Relaxed point defects in GaPaO4 (P2/c)

Each is one defect in a periodic cell, named by the atoms that it adds and removes. Nearby atoms may have rearranged, and its site needn't be the most stable one. Unless it was free, the lattice is the bulk crystal's, which may come from another functional.

One O vacancy (Ga16O63Pa16), relaxed in r2SCAN:
95
Lattice="0 -10.8443 0 9.9194 5.4222 0.5803 0.7098 -16.2665 10.5006" pbc="T T T"
O 1.33 -7.782 0.107
O 3.658 -3.068 0.231
O 8.64 -3.073 0.531
O 8.614 2.348 0.51
O 3.833 -5.86 0.716
O 3.794 -0.452 0.708
O 8.782 -5.877 1.019
O 8.801 -0.459 1.037
Pa 0.131 -9.565 1.327
Ga 2.58 -1.77 1.45
Pa 4.992 -9.544 1.567
Pa 5.078 -4.177 1.582
Ga 7.519 -7.152 1.742
Ga 2.346 -6.657 1.68
Ga 7.523 -1.736 1.741
Pa 9.955 1.315 1.862
O 1.341 -11.327 2.215
O 6.29 -5.879 2.477
O 6.282 -0.45 2.466
O 1.495 -14.007 2.64
O 3.777 -7.768 2.85
O 1.339 -8.539 2.856
O 3.831 -2.339 2.856
O 6.435 -8.498 2.952
O 6.453 -3.079 2.952
O 8.798 -7.774 3.134
O 8.793 -2.31 3.145
O 3.968 -10.382 3.334
O 3.969 -4.974 3.315
O 9.032 -10.399 3.633
O 8.94 -4.962 3.642
Ga 2.748 -14.526 4.067
Ga 2.747 -9.098 4.089
Pa 5.229 -12.063 4.194
Pa 5.205 -6.691 4.207
Ga 7.719 -9.1 4.354
Ga 7.687 -3.676 4.369
Pa 10.18 -6.636 4.528
Pa 10.153 -1.337 4.592
O 1.497 -15.851 4.772
O 1.517 -10.403 4.858
O 6.485 -10.382 5.09
O 6.451 -4.974 5.086
O 1.648 -13.204 5.294
O 1.625 -7.774 5.392
O 4.001 -13.943 5.465
O 3.997 -8.518 5.487
O 6.623 -13.194 5.571
O 6.614 -7.766 5.575
O 8.978 -13.942 5.773
O 8.969 -8.523 5.773
O 4.15 -16.745 5.95
O 4.169 -11.311 5.952
O 9.112 -11.333 6.278
O 9.124 -5.9 6.274
Pa 0.46 -15.032 6.542
Pa 0.457 -20.467 6.607
Ga 2.937 -18.034 6.731
Ga 2.932 -12.609 6.687
Pa 5.391 -15.04 6.825
Pa 5.411 -9.621 6.854
Ga 7.858 -12.628 7.013
Ga 7.878 -7.204 6.996
O 1.691 -16.726 7.439
O 1.706 -11.326 7.468
O 6.647 -16.734 7.717
O 6.632 -11.317 7.725
O 1.834 -13.941 7.941
O 1.838 -19.365 7.974
O 4.201 -18.609 8.11
O 4.193 -13.185 8.06
O 6.81 -19.356 8.197
O 6.795 -13.939 8.2
O 9.15 -13.195 8.407
O 9.166 -7.762 8.406
O 4.334 -21.23 8.591
O 4.329 -15.824 8.557
O 9.324 -15.818 8.922
O 9.313 -10.372 8.879
Pa 0.656 -22.97 9.219
Pa 0.622 -17.477 9.191
Ga 3.113 -19.939 9.349
Ga 3.12 -14.507 9.334
Pa 5.588 -17.484 9.471
Pa 5.555 -12.114 9.483
Ga 8.072 -19.918 9.615
Ga 8.052 -14.511 9.608
O 1.885 -15.805 10.077
O 1.914 -21.247 10.152
O 6.839 -21.215 10.348
O 6.828 -15.802 10.349
O 1.991 -18.601 10.569
O 4.499 -13.969 10.579
O 6.993 -18.596 10.825
O 6.994 -13.166 10.834
